Relaxed structures from a DFT study of these cases:
- (tert-butyl)phosphine adsorbed on amorphous Si2N2O with 1.7 NH2, 3.4 OH and 3.4 NH per nm²
- the reaction PH2(tBu) → C4H10P* + H* (by P-H scission, with the H going to the surface's N or O, opening one of the surface's Si-N bonds; PH2(tBu) = (tert-butyl)phosphine) on amorphous Si2N2O with 1.7 NH2, 3.4 OH and 3.4 NH per nm²
- the reaction N-H* + PH2(tBu) → N-PH(tBu)* + H2 (PH2(tBu) = (tert-butyl)phosphine) on amorphous Si2N2O with 1.7 NH2, 3.4 OH and 3.4 NH per nm²
- the reaction O-H* + PH2(tBu) → O-PH(tBu)* + H2 (PH2(tBu) = (tert-butyl)phosphine) on amorphous Si2N2O with 1.7 NH2, 3.4 OH and 3.4 NH per nm²
- the reaction N-H* + PH2(tBu) → N-PH2* + isobutane (PH2(tBu) = (tert-butyl)phosphine) on amorphous Si2N2O with 1.7 NH2, 3.4 OH and 3.4 NH per nm²

They can include metastable forms and reference structures, such as a clean host or a free molecule. Learned potentials proposed many of the starting structures, and made any amorphous part.

A slab (C4H35N38O18PSi35), relaxed in r2SCAN+rVV10 with the first 43 atoms held:
131
Lattice="10.922 0 0 0.0679 10.7905 0 0 0 30" pbc="T T F"
H 0.708 9.594 6
H 10.115 7.177 6.79
N 0.896 10.101 6.853
H 7.608 5.787 6.981
H 4.85 7.588 7.139
H 3.106 3.447 7.18
H 0.412 4.178 7.15
H 6.426 8.573 7.28
H 3.903 5.499 7.486
H 7.761 3.693 7.649
O 9.733 1.228 7.785
H 4.053 0.94 7.923
N 7.094 8.241 7.956
Si 10.594 10.637 7.956
N 2.712 3.195 8.079
Si 4.576 6.609 8.206
Si 7.427 6.565 8.23
Si 10.137 7.73 8.165
N 9.49 9.339 8.226
N 7.232 0.273 8.261
Si 1.631 9.395 8.302
H 3.095 9.39 8.338
N 7.762 3.068 8.436
Si 1.142 3.917 8.402
H 6.286 0.528 8.525
Si 8.35 1.5 8.583
N 0.922 7.84 8.628
Si 3.59 1.934 8.909
Si 7.85 9.495 8.861
N 6.018 6.035 9.082
N 8.939 6.819 9.06
N 0.775 10.541 9.269
N 3.588 7.161 9.469
O 0.424 2.97 9.571
N 1.164 5.246 9.554
Si 1.85 6.815 9.665
O 4.874 2.335 9.835
O 2.588 1.441 10.069
Si 8.107 3.356 10.133
N 8.503 1.684 10.304
N 9.365 4.446 10.44
Si 9.002 6.091 10.548
Si 0.161 4.258 10.594
Si 1.458 0.439 10.609
N 7.655 9.659 10.609
Si 6.164 5.467 10.73
N 6.687 3.829 10.953
Si 3.832 7.172 11.187
Si 7.769 0.537 11.256
Si 5.568 2.567 11.287
O 10.336 6.61 11.29
N 2.101 7.255 11.347
O 2.449 10.033 11.27
N 7.523 6.308 11.396
O 4.795 5.887 11.498
N 0.432 1.038 11.888
N 6.268 1.111 11.969
O 4.39 8.368 12.138
Si 1.806 8.779 12.069
N 0.136 9.109 12.085
O 4.595 3.36 12.294
N 0.425 4.021 12.318
Si 7.961 9.206 12.314
N 8.797 10.725 12.536
Si 10.425 7.638 12.556
Si 10.465 10.614 12.69
Si 0.832 2.42 12.865
Si 8.006 6.41 13.042
N 8.825 7.914 12.975
N 2.45 2.228 13.327
Si 5.918 0.178 13.443
N 6.626 9.333 13.4
Si 3.685 3.367 13.601
Si 10.75 5.067 13.711
N 0.367 6.738 13.704
N 2.313 8.673 13.719
Si 3.987 8.971 13.655
N 4.307 10.679 13.749
N 8.989 5.149 13.753
O 3.192 4.817 14.104
O 10.894 2.153 14.254
N 6.891 6.451 14.32
O 10.708 10.478 14.323
Si 3.24 1.122 14.409
O 6.599 0.985 14.71
Si 6.451 8.097 14.692
Si 1.382 7.664 14.778
N 4.371 2.408 14.875
O 6.75 3.73 14.884
N 4.78 8.203 14.947
Si 7.734 5.029 14.995
N 0.628 4.562 15.139
Si 0.327 0.895 15.23
Si 6.017 2.36 15.388
H 4.249 7.451 15.382
N 2.011 0.663 15.509
Si 2.257 5.002 15.461
H 10.804 9.094 15.525
H 0.285 3.749 15.625
N 2.367 6.671 15.779
O 0.521 8.476 15.906
O 7.385 8.532 15.972
H 7.501 9.482 16.066
H 2.269 10.706 16.169
H 3.352 3.364 16.445
N 8.374 5.065 16.549
O 10.516 1.023 16.667
H 9.574 1.217 16.669
O 2.826 4.135 16.712
H 9.024 5.784 16.825
H 2.231 6.911 16.755
N 6.314 2.217 17.06
H 5.226 6.218 17.119
H 7.897 4.649 17.332
H 6.06 1.355 17.519
H 6.087 3.004 17.659
H 5.346 8.586 17.946
H 7.628 7.477 18.166
P 5.319 5.587 18.388
H 3.932 5.688 18.66
C 5.148 8.337 18.99
H 4.068 8.234 19.121
C 7.389 7.241 19.204
C 5.882 7.061 19.401
H 7.939 6.344 19.499
H 5.481 9.174 19.614
H 7.743 8.068 19.828
C 5.586 6.731 20.866
H 4.515 6.606 21.042
H 6.093 5.815 21.181
H 5.939 7.545 21.505

A slab (C4H35N38O18PSi35), relaxed in r2SCAN+rVV10 with the first 43 atoms held:
131
Lattice="10.922 0 0 0.0679 10.7905 0 0 0 30" pbc="T T F"
H 0.708 9.594 6
H 10.115 7.177 6.79
N 0.896 10.101 6.853
H 7.608 5.787 6.981
H 4.85 7.588 7.139
H 3.106 3.447 7.18
H 0.412 4.178 7.15
H 6.426 8.573 7.28
H 3.903 5.499 7.486
H 7.761 3.693 7.649
O 9.733 1.228 7.785
H 4.053 0.94 7.923
N 7.094 8.241 7.956
Si 10.594 10.637 7.956
N 2.712 3.195 8.079
Si 4.576 6.609 8.206
Si 7.427 6.565 8.23
Si 10.137 7.73 8.165
N 9.49 9.339 8.226
N 7.232 0.273 8.261
Si 1.631 9.395 8.302
H 3.095 9.39 8.338
N 7.762 3.068 8.436
Si 1.142 3.917 8.402
H 6.286 0.528 8.525
Si 8.35 1.5 8.583
N 0.922 7.84 8.628
Si 3.59 1.934 8.909
Si 7.85 9.495 8.861
N 6.018 6.035 9.082
N 8.939 6.819 9.06
N 0.775 10.541 9.269
N 3.588 7.161 9.469
O 0.424 2.97 9.571
N 1.164 5.246 9.554
Si 1.85 6.815 9.665
O 4.874 2.335 9.835
O 2.588 1.441 10.069
Si 8.107 3.356 10.133
N 8.503 1.684 10.304
N 9.365 4.446 10.44
Si 9.002 6.091 10.548
Si 0.161 4.258 10.594
Si 1.457 0.442 10.608
N 7.652 9.656 10.614
Si 6.16 5.465 10.728
N 6.686 3.828 10.954
Si 3.833 7.179 11.187
Si 7.765 0.535 11.253
Si 5.568 2.564 11.289
O 10.335 6.605 11.295
N 2.102 7.257 11.347
O 2.448 10.035 11.268
N 7.522 6.307 11.384
O 4.795 5.893 11.498
N 0.432 1.042 11.887
N 6.265 1.106 11.964
O 4.389 8.381 12.136
Si 1.801 8.782 12.065
N 0.13 9.108 12.071
O 4.602 3.359 12.303
N 0.419 4.019 12.325
Si 7.957 9.213 12.329
N 8.798 10.731 12.535
Si 10.419 7.641 12.554
Si 10.465 10.615 12.68
Si 0.834 2.417 12.871
Si 7.994 6.409 13.027
N 8.819 7.911 12.975
N 2.453 2.229 13.333
N 6.638 9.346 13.434
Si 5.93 0.193 13.46
Si 3.682 3.373 13.605
Si 10.746 5.074 13.712
N 0.361 6.745 13.706
N 2.306 8.689 13.716
Si 3.982 8.988 13.652
N 8.979 5.155 13.766
N 4.316 10.694 13.766
O 3.176 4.821 14.101
O 10.905 2.148 14.268
N 6.849 6.444 14.27
O 10.723 10.471 14.307
Si 3.245 1.134 14.428
O 6.617 1.046 14.684
Si 6.441 8.093 14.704
Si 1.373 7.681 14.776
N 4.365 2.431 14.894
N 4.767 8.208 14.937
O 6.741 3.773 14.992
Si 7.713 5.08 15
Si 0.33 0.875 15.234
N 0.608 4.577 15.159
H 4.237 7.442 15.348
Si 6.01 2.371 15.415
N 2.014 0.68 15.527
H 0.338 3.684 15.542
Si 2.25 5.018 15.463
H 10.78 9.095 15.529
N 2.356 6.684 15.767
O 0.5 8.478 15.905
O 7.333 8.478 16.021
H 2.285 10.764 16.227
H 3.352 3.388 16.44
H 7.771 7.718 16.431
N 8.325 5.395 16.556
H 9.319 5.565 16.635
H 9.544 0.889 16.662
O 10.504 0.961 16.665
O 2.83 4.16 16.715
H 2.287 6.943 16.745
N 6.282 2.142 17.08
H 3.722 9.145 17.175
H 7.983 4.886 17.357
H 4.981 6.964 17.386
H 6.182 1.211 17.455
H 5.976 2.829 17.752
H 6.126 9.458 17.948
C 3.402 9.213 18.219
H 2.459 8.673 18.333
H 3.205 10.266 18.456
H 3.582 6.367 18.783
P 4.912 6.871 18.801
C 5.767 9.491 18.979
C 4.485 8.671 19.151
H 5.565 10.533 19.254
H 6.567 9.127 19.627
C 4.011 8.742 20.604
H 3.1 8.159 20.756
H 3.792 9.781 20.87
H 4.773 8.371 21.292

A slab (C4H35N38O18PSi35), relaxed in r2SCAN+rVV10 with the first 43 atoms held:
131
Lattice="10.922 0 0 0.0679 10.7905 0 0 0 30" pbc="T T F"
H 0.708 9.594 6
H 10.115 7.177 6.79
N 0.896 10.101 6.853
H 7.608 5.787 6.981
H 4.85 7.588 7.139
H 3.106 3.447 7.18
H 0.412 4.178 7.15
H 6.426 8.573 7.28
H 3.903 5.499 7.486
H 7.761 3.693 7.649
O 9.733 1.228 7.785
H 4.053 0.94 7.923
N 7.094 8.241 7.956
Si 10.594 10.637 7.956
N 2.712 3.195 8.079
Si 4.576 6.609 8.206
Si 7.427 6.565 8.23
Si 10.137 7.73 8.165
N 9.49 9.339 8.226
N 7.232 0.273 8.261
Si 1.631 9.395 8.302
H 3.095 9.39 8.338
N 7.762 3.068 8.436
Si 1.142 3.917 8.402
H 6.286 0.528 8.525
Si 8.35 1.5 8.583
N 0.922 7.84 8.628
Si 3.59 1.934 8.909
Si 7.85 9.495 8.861
N 6.018 6.035 9.082
N 8.939 6.819 9.06
N 0.775 10.541 9.269
N 3.588 7.161 9.469
O 0.424 2.97 9.571
N 1.164 5.246 9.554
Si 1.85 6.815 9.665
O 4.874 2.335 9.835
O 2.588 1.441 10.069
Si 8.107 3.356 10.133
N 8.503 1.684 10.304
N 9.365 4.446 10.44
Si 9.002 6.091 10.548
Si 0.161 4.258 10.594
Si 1.458 0.439 10.609
N 7.655 9.659 10.609
Si 6.164 5.467 10.73
N 6.687 3.829 10.953
Si 3.832 7.172 11.187
Si 7.768 0.537 11.257
Si 5.568 2.567 11.288
O 10.337 6.611 11.289
N 2.101 7.255 11.347
O 2.45 10.033 11.27
N 7.523 6.309 11.396
O 4.795 5.887 11.497
N 0.432 1.038 11.888
N 6.268 1.112 11.971
O 4.391 8.368 12.138
Si 1.807 8.779 12.069
N 0.137 9.109 12.085
O 4.594 3.36 12.293
N 0.425 4.021 12.318
Si 7.961 9.206 12.314
N 8.797 10.726 12.537
Si 10.426 7.638 12.555
Si 10.466 10.614 12.69
Si 0.832 2.42 12.864
Si 8.007 6.41 13.042
N 8.826 7.915 12.974
N 2.45 2.227 13.326
Si 5.918 0.177 13.445
N 6.627 9.332 13.401
Si 3.683 3.366 13.6
Si 10.749 5.068 13.711
N 0.368 6.738 13.703
N 2.314 8.672 13.719
Si 3.988 8.97 13.656
N 4.307 10.678 13.749
N 8.989 5.15 13.751
O 3.191 4.815 14.105
O 10.894 2.153 14.253
N 6.892 6.451 14.32
O 10.709 10.477 14.323
Si 3.24 1.121 14.409
O 6.598 0.981 14.715
Si 6.452 8.096 14.693
Si 1.383 7.663 14.777
N 4.371 2.407 14.874
O 6.752 3.723 14.859
N 4.781 8.202 14.948
Si 7.729 5.025 14.99
N 0.626 4.562 15.139
Si 0.328 0.895 15.23
Si 6.018 2.361 15.382
H 4.25 7.451 15.386
N 2.011 0.664 15.51
Si 2.256 5.001 15.461
H 10.81 9.098 15.518
H 0.284 3.747 15.622
N 2.366 6.67 15.779
O 0.522 8.477 15.903
O 7.389 8.53 15.971
H 7.515 9.48 16.057
H 2.27 10.71 16.172
H 3.348 3.361 16.448
N 8.342 5.055 16.552
O 10.515 1.023 16.667
H 9.57 1.201 16.667
O 2.82 4.131 16.712
H 2.234 6.912 16.755
H 8.984 5.765 16.865
N 6.321 2.238 17.055
H 5.26 6.195 17.114
H 7.944 4.515 17.302
H 6.083 1.372 17.519
H 6.066 3.022 17.648
H 5.353 8.585 17.907
H 7.619 7.467 18.184
P 5.293 5.594 18.401
H 3.9 5.735 18.62
C 5.137 8.356 18.952
H 4.054 8.265 19.068
C 7.364 7.245 19.221
C 5.853 7.081 19.397
H 7.901 6.346 19.534
H 5.469 9.201 19.566
H 7.716 8.076 19.841
C 5.53 6.78 20.863
H 4.455 6.668 21.022
H 6.023 5.867 21.203
H 5.879 7.604 21.492

A slab (C4H35N38O18PSi35), relaxed in r2SCAN+rVV10 with the first 43 atoms held:
131
Lattice="10.922 0 0 0.0679 10.7905 0 0 0 30" pbc="T T F"
H 0.708 9.594 6
H 10.115 7.177 6.79
N 0.896 10.101 6.853
H 7.608 5.787 6.981
H 4.85 7.588 7.139
H 3.106 3.447 7.18
H 0.412 4.178 7.15
H 6.426 8.573 7.28
H 3.903 5.499 7.486
H 7.761 3.693 7.649
O 9.733 1.228 7.785
H 4.053 0.94 7.923
N 7.094 8.241 7.956
Si 10.594 10.637 7.956
N 2.712 3.195 8.079
Si 4.576 6.609 8.206
Si 7.427 6.565 8.23
Si 10.137 7.73 8.165
N 9.49 9.339 8.226
N 7.232 0.273 8.261
Si 1.631 9.395 8.302
H 3.095 9.39 8.338
N 7.762 3.068 8.436
Si 1.142 3.917 8.402
H 6.286 0.528 8.525
Si 8.35 1.5 8.583
N 0.922 7.84 8.628
Si 3.59 1.934 8.909
Si 7.85 9.495 8.861
N 6.018 6.035 9.082
N 8.939 6.819 9.06
N 0.775 10.541 9.269
N 3.588 7.161 9.469
O 0.424 2.97 9.571
N 1.164 5.246 9.554
Si 1.85 6.815 9.665
O 4.874 2.335 9.835
O 2.588 1.441 10.069
Si 8.107 3.356 10.133
N 8.503 1.684 10.304
N 9.365 4.446 10.44
Si 9.002 6.091 10.548
Si 0.161 4.258 10.594
Si 1.458 0.44 10.608
N 7.651 9.657 10.613
Si 6.161 5.466 10.729
N 6.686 3.828 10.955
Si 3.833 7.179 11.188
Si 7.764 0.537 11.254
Si 5.565 2.565 11.291
O 10.337 6.607 11.289
N 2.102 7.258 11.347
O 2.45 10.036 11.27
N 7.523 6.309 11.386
O 4.796 5.893 11.499
N 0.431 1.041 11.885
N 6.264 1.107 11.969
O 4.386 8.38 12.139
Si 1.805 8.783 12.067
N 0.134 9.109 12.073
O 4.599 3.36 12.306
N 0.425 4.018 12.321
Si 7.959 9.213 12.325
N 8.797 10.73 12.535
Si 10.425 7.64 12.55
Si 10.464 10.615 12.679
Si 0.833 2.416 12.867
Si 8.004 6.412 13.026
N 8.825 7.914 12.974
N 2.451 2.229 13.332
N 6.636 9.341 13.428
Si 5.924 0.187 13.461
Si 3.679 3.372 13.609
Si 10.753 5.071 13.706
N 8.988 5.151 13.75
N 0.368 6.739 13.697
N 2.305 8.685 13.72
Si 3.982 8.98 13.66
N 4.311 10.687 13.769
O 3.179 4.821 14.111
O 10.897 2.151 14.26
N 6.875 6.447 14.285
O 10.718 10.473 14.307
Si 3.237 1.128 14.429
O 6.606 1.03 14.698
Si 6.446 8.093 14.7
Si 1.368 7.678 14.777
N 4.359 2.425 14.897
O 6.733 3.761 14.916
N 4.775 8.194 14.936
Si 7.72 5.054 14.977
Si 0.323 0.881 15.232
N 0.609 4.575 15.156
Si 6.008 2.376 15.397
H 4.241 7.455 15.387
N 2.003 0.68 15.525
H 0.339 3.682 15.538
Si 2.248 5.02 15.471
H 10.773 9.102 15.495
N 2.347 6.688 15.783
O 0.464 8.464 15.886
O 7.333 8.51 16.015
H 2.272 10.758 16.226
H 3.331 3.378 16.447
H 7.823 7.781 16.413
H 9.525 0.906 16.641
N 8.307 5.272 16.559
O 10.484 0.977 16.656
O 2.827 4.162 16.723
H 9.283 5.523 16.654
H 2.226 6.949 16.756
H 4.995 10.207 16.994
N 6.317 2.225 17.07
H 8.046 4.603 17.269
H 6.191 1.31 17.481
H 5.629 7.474 17.622
H 5.945 2.926 17.695
P 3.998 9.929 17.967
H 6.976 9.526 18.352
H 4.153 7.03 18.498
H 4.081 0.39 18.628
C 5.14 7.489 18.597
C 5.049 8.915 19.15
H 5.73 6.87 19.28
C 6.449 9.506 19.307
H 6.406 10.522 19.707
H 7.035 8.899 20.007
H 3.311 8.499 20.405
C 4.323 8.901 20.496
H 4.255 9.903 20.924
H 4.872 8.271 21.202

A slab (C4H35N38O18PSi35), relaxed in r2SCAN+rVV10 with the first 43 atoms held:
131
Lattice="10.922 0 0 0.0679 10.7905 0 0 0 30" pbc="T T F"
H 0.708 9.594 6
H 10.115 7.177 6.79
N 0.896 10.101 6.853
H 7.608 5.787 6.981
H 4.85 7.588 7.139
H 3.106 3.447 7.18
H 0.412 4.178 7.15
H 6.426 8.573 7.28
H 3.903 5.499 7.486
H 7.761 3.693 7.649
O 9.733 1.228 7.785
H 4.053 0.94 7.923
N 7.094 8.241 7.956
Si 10.594 10.637 7.956
N 2.712 3.195 8.079
Si 4.576 6.609 8.206
Si 7.427 6.565 8.23
Si 10.137 7.73 8.165
N 9.49 9.339 8.226
N 7.232 0.273 8.261
Si 1.631 9.395 8.302
H 3.095 9.39 8.338
N 7.762 3.068 8.436
Si 1.142 3.917 8.402
H 6.286 0.528 8.525
Si 8.35 1.5 8.583
N 0.922 7.84 8.628
Si 3.59 1.934 8.909
Si 7.85 9.495 8.861
N 6.018 6.035 9.082
N 8.939 6.819 9.06
N 0.775 10.541 9.269
N 3.588 7.161 9.469
O 0.424 2.97 9.571
N 1.164 5.246 9.554
Si 1.85 6.815 9.665
O 4.874 2.335 9.835
O 2.588 1.441 10.069
Si 8.107 3.356 10.133
N 8.503 1.684 10.304
N 9.365 4.446 10.44
Si 9.002 6.091 10.548
Si 0.161 4.258 10.594
Si 1.457 0.44 10.609
N 7.654 9.66 10.61
Si 6.164 5.468 10.73
N 6.687 3.83 10.952
Si 3.831 7.176 11.187
Si 7.767 0.538 11.258
Si 5.567 2.569 11.288
O 10.336 6.609 11.29
N 2.1 7.255 11.346
O 2.448 10.033 11.268
N 7.525 6.309 11.394
O 4.798 5.894 11.499
N 0.434 1.04 11.89
N 6.268 1.113 11.974
O 4.381 8.377 12.136
Si 1.804 8.779 12.067
N 0.133 9.109 12.078
O 4.596 3.37 12.292
N 0.42 4.021 12.321
Si 7.96 9.206 12.315
N 8.796 10.726 12.537
Si 10.425 7.638 12.555
Si 10.465 10.614 12.685
Si 0.834 2.422 12.867
Si 8.013 6.408 13.038
N 8.826 7.914 12.976
N 2.454 2.239 13.325
Si 5.913 0.171 13.443
N 6.625 9.327 13.401
Si 3.688 3.377 13.6
Si 10.747 5.071 13.717
N 0.366 6.739 13.704
N 2.303 8.678 13.719
Si 3.976 8.975 13.655
N 4.301 10.681 13.743
N 8.986 5.15 13.765
O 3.201 4.826 14.115
O 10.9 2.148 14.26
N 6.879 6.451 14.299
O 10.71 10.475 14.318
Si 3.245 1.13 14.408
O 6.591 0.96 14.723
Si 6.44 8.092 14.688
O 6.822 3.68 14.817
Si 1.372 7.672 14.779
N 4.385 2.415 14.868
N 4.774 8.193 14.93
Si 7.693 5.05 14.987
N 0.629 4.562 15.146
Si 0.341 0.882 15.229
Si 6.035 2.36 15.362
H 4.239 7.463 15.396
N 2.018 0.682 15.509
Si 2.259 5.013 15.468
H 10.782 9.097 15.499
H 0.348 3.685 15.552
N 2.35 6.683 15.789
O 0.489 8.478 15.896
O 7.368 8.485 15.986
H 7.414 9.429 16.162
H 2.335 10.766 16.203
H 3.371 3.392 16.458
N 8.062 5.234 16.628
H 9.557 1.034 16.652
O 10.518 0.992 16.667
O 2.83 4.153 16.723
H 2.186 6.914 16.763
H 8.502 6.098 16.914
N 6.354 2.284 17.04
H 8.43 4.45 17.145
H 5.96 1.522 17.572
H 6.273 3.145 17.563
P 3.794 9.564 17.928
H 4.291 8.237 18
H 1.05 8.825 18.364
H 4.988 10.133 18.456
H 1.54 0.5 18.802
H 1.984 7.562 19.19
C 1.616 8.59 19.268
C 2.77 9.573 19.494
C 2.149 0.201 19.659
H 2.952 0.933 19.779
H 0.929 8.627 20.119
H 1.519 0.25 20.552
H 3.999 8.169 20.613
C 3.573 9.168 20.727
H 4.391 9.865 20.917
H 2.925 9.16 21.61

A slab (C4H35N38O18PSi35), relaxed in r2SCAN+rVV10 with the first 43 atoms held:
131
Lattice="10.922 0 0 0.0679 10.7905 0 0 0 30" pbc="T T F"
H 0.708 9.594 6
H 10.115 7.177 6.79
N 0.896 10.101 6.853
H 7.608 5.787 6.981
H 4.85 7.588 7.139
H 3.106 3.447 7.18
H 0.412 4.178 7.15
H 6.426 8.573 7.28
H 3.903 5.499 7.486
H 7.761 3.693 7.649
O 9.733 1.228 7.785
H 4.053 0.94 7.923
N 7.094 8.241 7.956
Si 10.594 10.637 7.956
N 2.712 3.195 8.079
Si 4.576 6.609 8.206
Si 7.427 6.565 8.23
Si 10.137 7.73 8.165
N 9.49 9.339 8.226
N 7.232 0.273 8.261
Si 1.631 9.395 8.302
H 3.095 9.39 8.338
N 7.762 3.068 8.436
Si 1.142 3.917 8.402
H 6.286 0.528 8.525
Si 8.35 1.5 8.583
N 0.922 7.84 8.628
Si 3.59 1.934 8.909
Si 7.85 9.495 8.861
N 6.018 6.035 9.082
N 8.939 6.819 9.06
N 0.775 10.541 9.269
N 3.588 7.161 9.469
O 0.424 2.97 9.571
N 1.164 5.246 9.554
Si 1.85 6.815 9.665
O 4.874 2.335 9.835
O 2.588 1.441 10.069
Si 8.107 3.356 10.133
N 8.503 1.684 10.304
N 9.365 4.446 10.44
Si 9.002 6.091 10.548
Si 0.161 4.258 10.594
Si 1.457 0.441 10.608
N 7.652 9.656 10.614
Si 6.16 5.465 10.728
N 6.686 3.828 10.954
Si 3.833 7.178 11.188
Si 7.765 0.536 11.253
Si 5.568 2.564 11.289
O 10.335 6.605 11.294
N 2.102 7.256 11.347
O 2.448 10.035 11.269
N 7.522 6.307 11.384
O 4.795 5.892 11.498
N 0.432 1.041 11.887
N 6.266 1.107 11.964
O 4.39 8.379 12.137
Si 1.802 8.781 12.065
N 0.13 9.107 12.071
O 4.602 3.359 12.303
N 0.417 4.018 12.325
Si 7.957 9.214 12.329
N 8.798 10.731 12.535
Si 10.419 7.641 12.553
Si 10.465 10.614 12.68
Si 0.833 2.416 12.871
Si 7.992 6.411 13.026
N 8.819 7.912 12.974
N 2.453 2.23 13.332
N 6.638 9.347 13.436
Si 5.929 0.194 13.46
Si 3.682 3.373 13.605
Si 10.744 5.074 13.712
N 0.36 6.744 13.704
N 2.306 8.687 13.716
Si 3.983 8.988 13.652
N 8.977 5.157 13.766
N 4.315 10.694 13.764
O 3.175 4.82 14.1
O 10.906 2.146 14.269
N 6.846 6.448 14.269
O 10.723 10.468 14.307
Si 3.246 1.133 14.426
O 6.614 1.048 14.685
Si 6.44 8.096 14.706
Si 1.372 7.678 14.775
N 4.365 2.431 14.895
N 4.766 8.212 14.943
O 6.737 3.779 14.984
Si 7.71 5.084 14.998
Si 0.332 0.871 15.234
N 0.604 4.575 15.158
H 4.237 7.441 15.346
Si 6.011 2.376 15.413
N 2.016 0.675 15.526
H 0.336 3.681 15.539
Si 2.247 5.014 15.462
H 10.777 9.089 15.529
N 2.355 6.68 15.767
O 0.5 8.475 15.905
O 7.332 8.481 16.022
H 2.286 10.75 16.215
H 3.351 3.384 16.439
H 7.762 7.721 16.439
N 8.317 5.402 16.555
H 9.31 5.571 16.639
H 9.548 0.897 16.665
O 10.508 0.959 16.666
O 2.825 4.154 16.714
H 2.272 6.936 16.745
N 6.296 2.157 17.076
H 3.463 8.978 17.184
H 7.966 4.907 17.362
H 5.04 7.005 17.38
H 6.193 1.23 17.461
H 5.998 2.85 17.746
H 5.857 9.629 17.74
C 3.209 9.04 18.246
H 2.373 8.365 18.448
H 2.862 10.057 18.465
P 5.084 6.973 18.798
C 5.552 9.701 18.787
H 3.839 6.294 18.897
H 5.194 10.717 18.988
C 4.428 8.711 19.105
H 6.433 9.523 19.408
C 4.062 8.798 20.588
H 3.265 8.097 20.844
H 3.709 9.807 20.823
H 4.922 8.584 21.225

A slab (H24N38O18Si35), relaxed in r2SCAN+rVV10 with the first 43 atoms held:
115
Lattice="10.922 0 0 0.0679 10.7905 0 0 0 30" pbc="T T F"
H 0.708 9.594 6
H 10.115 7.177 6.79
N 0.896 10.101 6.853
H 7.608 5.787 6.981
H 4.85 7.588 7.139
H 3.106 3.447 7.18
H 0.412 4.178 7.15
H 6.426 8.573 7.28
H 3.903 5.499 7.486
H 7.761 3.693 7.649
O 9.733 1.228 7.785
H 4.053 0.94 7.923
N 7.094 8.241 7.956
Si 10.594 10.637 7.956
N 2.712 3.195 8.079
Si 4.576 6.609 8.206
Si 7.427 6.565 8.23
Si 10.137 7.73 8.165
N 9.49 9.339 8.226
N 7.232 0.273 8.261
Si 1.631 9.395 8.302
H 3.095 9.39 8.338
N 7.762 3.068 8.436
Si 1.142 3.917 8.402
H 6.286 0.528 8.525
Si 8.35 1.5 8.583
N 0.922 7.84 8.628
Si 3.59 1.934 8.909
Si 7.85 9.495 8.861
N 6.018 6.035 9.082
N 8.939 6.819 9.06
N 0.775 10.541 9.269
N 3.588 7.161 9.469
O 0.424 2.97 9.571
N 1.164 5.246 9.554
Si 1.85 6.815 9.665
O 4.874 2.335 9.835
O 2.588 1.441 10.069
Si 8.107 3.356 10.133
N 8.503 1.684 10.304
N 9.365 4.446 10.44
Si 9.002 6.091 10.548
Si 0.161 4.258 10.594
Si 1.458 0.439 10.61
N 7.651 9.66 10.608
Si 6.165 5.467 10.729
N 6.688 3.83 10.952
Si 3.832 7.169 11.187
Si 7.767 0.539 11.255
Si 5.569 2.57 11.286
O 10.337 6.606 11.293
N 2.102 7.252 11.348
O 2.45 10.032 11.27
N 7.523 6.311 11.393
O 4.795 5.885 11.496
N 0.432 1.037 11.892
N 6.27 1.116 11.97
O 4.391 8.363 12.14
Si 1.808 8.777 12.068
N 0.138 9.106 12.076
O 4.589 3.367 12.282
N 0.411 4.017 12.326
Si 7.958 9.208 12.311
N 8.797 10.726 12.533
Si 10.424 7.64 12.554
Si 10.463 10.609 12.683
Si 0.828 2.417 12.872
Si 8.004 6.417 13.039
N 8.825 7.918 12.971
N 2.45 2.235 13.321
Si 5.919 0.178 13.441
N 6.627 9.335 13.398
Si 3.682 3.375 13.59
Si 10.733 5.074 13.717
N 0.359 6.743 13.711
N 2.315 8.67 13.72
Si 3.99 8.97 13.655
N 4.307 10.679 13.73
N 8.975 5.157 13.764
O 3.185 4.82 14.101
O 10.916 2.133 14.278
N 6.872 6.467 14.302
O 10.704 10.457 14.315
Si 3.252 1.125 14.389
O 6.588 0.973 14.719
Si 6.454 8.113 14.7
O 6.771 3.704 14.787
Si 1.382 7.664 14.78
N 4.374 2.415 14.86
Si 7.675 5.049 14.982
N 4.782 8.222 14.958
N 0.611 4.563 15.145
Si 0.344 0.851 15.224
Si 6.027 2.369 15.357
H 4.263 7.467 15.402
N 2.034 0.631 15.49
H 0.321 3.683 15.54
Si 2.247 4.998 15.457
H 10.782 9.067 15.553
N 2.358 6.664 15.783
O 0.541 8.486 15.919
O 7.409 8.519 15.967
H 2.295 10.596 16.048
H 7.583 9.46 16.062
H 3.388 3.38 16.409
O 10.464 0.914 16.633
N 8.057 5.17 16.621
O 2.806 4.103 16.696
H 2.202 6.896 16.758
H 8.607 5.951 16.946
N 6.318 2.309 17.033
H 8.247 4.326 17.139
H 0.06 1.094 17.42
H 6.147 1.452 17.536
H 6.078 3.108 17.601
